Relaxed structures: Fm-3m GeTe(110) on Cc Cu2GeS3(010)

3 cells of GeTe(110) on 2 of Cu2GeS3(010), with [1-1-2] along [101]; the film is strained by +2.2% and +1.4% in the plane and −0.8% along its normal. The learned potential PET-MAD placed the film on the substrate, for up to three pairs of terminations. DFT then relaxed up to 6 Å on each side of the interface, with the rest of the substrate held and the rest of the film rigid, and the same atoms of each slab alone.

The interface (32 Cu, 49 Ge, 48 S and 33 Te atoms), relaxed in r2SCAN+rVV10:
162
Lattice="-4.3048 6.0674 0 -8.4963 -6.0674 0 0 0 57.6" pbc="T T F"
S -8.415 -3.732 6.848
S -10.55 -0.777 6.755
S -4.15 -0.777 6.755
S -6.32 2.336 6.848
Ge -10.279 -2.809 7.435
Ge -8.184 3.259 7.435
Cu -12.375 0.239 7.542
Cu -5.974 0.239 7.542
Cu -9.631 -0.06 8.746
Cu -3.231 -0.06 8.746
Cu -7.413 -3.082 8.826
S -9.548 2.242 8.803
S -3.148 2.242 8.803
Cu -5.318 2.985 8.826
S -7.436 -0.78 8.896
S -5.34 5.287 8.896
S -8.486 -3.848 10.721
Cu -10.644 -3.025 10.706
Cu -4.243 -3.025 10.706
S -10.6 -0.742 10.705
S -4.199 -0.742 10.705
Ge -6.319 -0.128 10.675
S -6.39 2.219 10.721
Ge -4.224 5.94 10.675
Ge -7.357 -3.15 12.627
S -7.449 -0.81 12.572
Cu -9.601 -0.001 12.601
Cu -3.2 -0.001 12.601
S -9.55 2.277 12.594
S -3.15 2.277 12.594
Ge -5.261 2.917 12.627
S -5.353 5.258 12.572
S -8.473 -3.805 14.413
Cu -12.768 -0.002 14.421
Cu -6.367 -0.002 14.421
S -6.377 2.263 14.413
Cu -10.616 -3.036 14.467
S -10.626 -0.771 14.475
S -4.225 -0.771 14.475
Cu -8.52 3.032 14.467
Cu -7.448 -3.034 16.287
S -7.398 -0.757 16.294
Ge -9.51 -0.117 16.261
Ge -3.109 -0.117 16.261
S -9.601 2.224 16.316
S -3.2 2.224 16.316
Cu -5.352 3.033 16.287
S -5.302 5.311 16.294
S -8.446 -3.791 18.179
Ge -10.557 -3.15 18.212
S -10.649 -0.81 18.157
S -4.248 -0.81 18.157
Cu -6.4 -0.001 18.186
Cu 0 -0.001 18.186
S -6.35 2.277 18.179
Ge -8.462 2.917 18.212
Cu -9.568 -0.002 20.006
Cu -3.167 -0.002 20.006
S -9.578 2.263 19.998
S -3.177 2.263 19.998
Cu -7.415 -3.036 20.052
S -7.425 -0.771 20.06
Cu -5.32 3.032 20.052
S -5.329 5.297 20.06
Ge -12.71 -0.117 21.846
Ge -6.309 -0.117 21.846
S -8.496 -3.843 21.901
Cu -4.248 -3.034 21.872
S -10.598 -0.757 21.879
S -4.197 -0.757 21.879
S -6.401 2.224 21.901
Cu -2.152 3.033 21.872
Cu -9.563 0.022 23.744
S -3.178 2.242 23.696
Ge -7.334 -3.15 23.805
S -7.433 -0.805 23.757
Cu -3.2 -0.018 23.785
S -9.514 2.283 23.782
Ge -5.281 2.917 23.827
S -5.362 5.267 23.753
Cu -10.585 -2.971 25.453
S -8.485 -3.784 25.582
S -4.223 -0.771 25.64
S -10.629 -0.738 25.587
Cu -12.761 0.008 25.614
Cu -6.358 -0.013 25.634
S -6.383 2.26 25.638
Cu -8.543 3.035 25.708
S -2.937 2.276 27.338
Cu -5.022 3.082 27.284
Cu -7.391 -2.887 27.368
S -1.115 -0.767 27.422
S -9.693 2.213 27.445
S -7.439 -0.641 27.514
Ge -9.669 -0.143 27.539
Ge -3.277 0.058 27.516
Ge -4.477 5.677 29.617
Te -8.784 -3.671 29.687
Ge -4.601 -0.497 29.674
Te -4.828 2.236 29.91
Te -8.915 2.254 30.024
Ge -9.053 -0.549 30.072
Te -2.399 -0.768 31.404
Ge -6.893 -3.596 31.74
Ge -2.472 2.448 31.727
Ge -6.715 2.494 31.784
Te -11.019 -0.828 32.013
Te -6.863 -0.8 31.961
Ge -8.942 -0.595 33.943
Te -8.964 -3.919 34.043
Ge -4.843 -0.64 34.049
Te -4.738 2.152 33.986
Te -8.987 2.169 34.15
Ge -4.706 5.468 34.135
Ge -6.804 -3.882 36.082
Te -11.09 -0.849 36.082
Te -6.822 -0.849 36.082
Te -2.555 -0.849 36.082
Ge -6.841 2.185 36.082
Ge -2.574 2.185 36.082
Te -8.937 -3.882 38.168
Ge -8.956 -0.849 38.168
Ge -4.689 -0.849 38.168
Te -8.975 2.185 38.168
Te -4.708 2.185 38.168
Ge -4.727 5.219 38.168
Ge -6.804 -3.882 40.254
Te -11.09 -0.849 40.254
Te -6.822 -0.849 40.254
Te -2.555 -0.849 40.254
Ge -6.841 2.185 40.254
Ge -2.574 2.185 40.254
Te -8.937 -3.882 42.34
Ge -8.956 -0.849 42.34
Ge -4.689 -0.849 42.34
Te -8.975 2.185 42.34
Te -4.708 2.185 42.34
Ge -4.727 5.219 42.34
Ge -6.804 -3.882 44.426
Te -11.09 -0.849 44.426
Te -6.822 -0.849 44.426
Te -2.555 -0.849 44.426
Ge -6.841 2.185 44.426
Ge -2.574 2.185 44.426
Te -8.934 -3.96 46.445
Ge -8.96 -0.604 46.372
Ge -4.693 -0.604 46.372
Te -8.972 2.108 46.445
Te -4.705 2.108 46.445
Ge -4.731 5.464 46.372
Te -11.08 -0.929 48.737
Te -6.813 -0.929 48.737
Te -2.546 -0.929 48.737
Ge -6.804 -3.785 48.935
Ge -6.842 2.282 48.935
Ge -2.575 2.282 48.935
Ge -8.953 -0.643 50.542
Ge -4.686 -0.643 50.542
Ge -4.723 5.424 50.542
Te -8.936 -3.984 50.795
Te -8.974 2.083 50.795
Te -4.707 2.083 50.795

The strained slab of Fm-3m GeTe(110) alone (33 Ge and 33 Te atoms), relaxed in r2SCAN+rVV10:
66
Lattice="-4.3048 6.0674 0 -8.4963 -6.0674 0 0 0 34.56" pbc="T T F"
Te -8.917 -3.972 6.83
Te -8.954 2.094 6.83
Te -4.688 2.095 6.83
Ge -8.942 -0.597 7.043
Ge -4.674 -0.597 7.043
Ge -4.711 5.471 7.043
Ge -6.778 -3.78 8.673
Ge -6.816 2.288 8.674
Ge -2.548 2.287 8.674
Te -11.075 -0.911 8.863
Te -6.808 -0.911 8.862
Te -2.54 -0.91 8.862
Te -8.922 -3.942 11.075
Te -8.96 2.125 11.075
Te -4.692 2.125 11.075
Ge -8.946 -0.582 11.163
Ge -4.679 -0.582 11.163
Ge -4.717 5.485 11.163
Ge -6.789 -3.886 13.107
Te -11.075 -0.853 13.107
Te -6.808 -0.853 13.107
Te -2.541 -0.853 13.107
Ge -6.827 2.181 13.107
Ge -2.56 2.181 13.107
Te -8.923 -3.886 15.194
Ge -8.941 -0.853 15.194
Ge -4.674 -0.853 15.194
Te -8.96 2.181 15.194
Te -4.693 2.181 15.194
Ge -4.712 5.215 15.194
Ge -6.789 -3.886 17.279
Te -11.075 -0.853 17.279
Te -6.808 -0.853 17.279
Te -2.541 -0.853 17.279
Ge -6.827 2.181 17.279
Ge -2.56 2.181 17.279
Te -8.923 -3.886 19.366
Ge -8.941 -0.853 19.366
Ge -4.674 -0.853 19.366
Te -8.96 2.181 19.366
Te -4.693 2.181 19.366
Ge -4.712 5.215 19.366
Ge -6.789 -3.886 21.452
Te -11.075 -0.853 21.452
Te -6.808 -0.853 21.452
Te -2.541 -0.853 21.452
Ge -6.827 2.181 21.452
Ge -2.56 2.181 21.452
Ge -8.945 -0.608 23.398
Ge -4.678 -0.608 23.398
Ge -4.716 5.46 23.398
Te -8.92 -3.964 23.471
Te -8.958 2.104 23.471
Te -4.691 2.104 23.471
Te -11.066 -0.934 25.763
Te -6.798 -0.934 25.763
Te -2.531 -0.934 25.763
Ge -6.789 -3.789 25.96
Ge -6.827 2.278 25.96
Ge -2.56 2.278 25.96
Ge -8.938 -0.647 27.567
Ge -4.671 -0.647 27.567
Ge -4.709 5.42 27.567
Te -8.922 -3.989 27.82
Te -8.96 2.079 27.82
Te -4.693 2.079 27.82
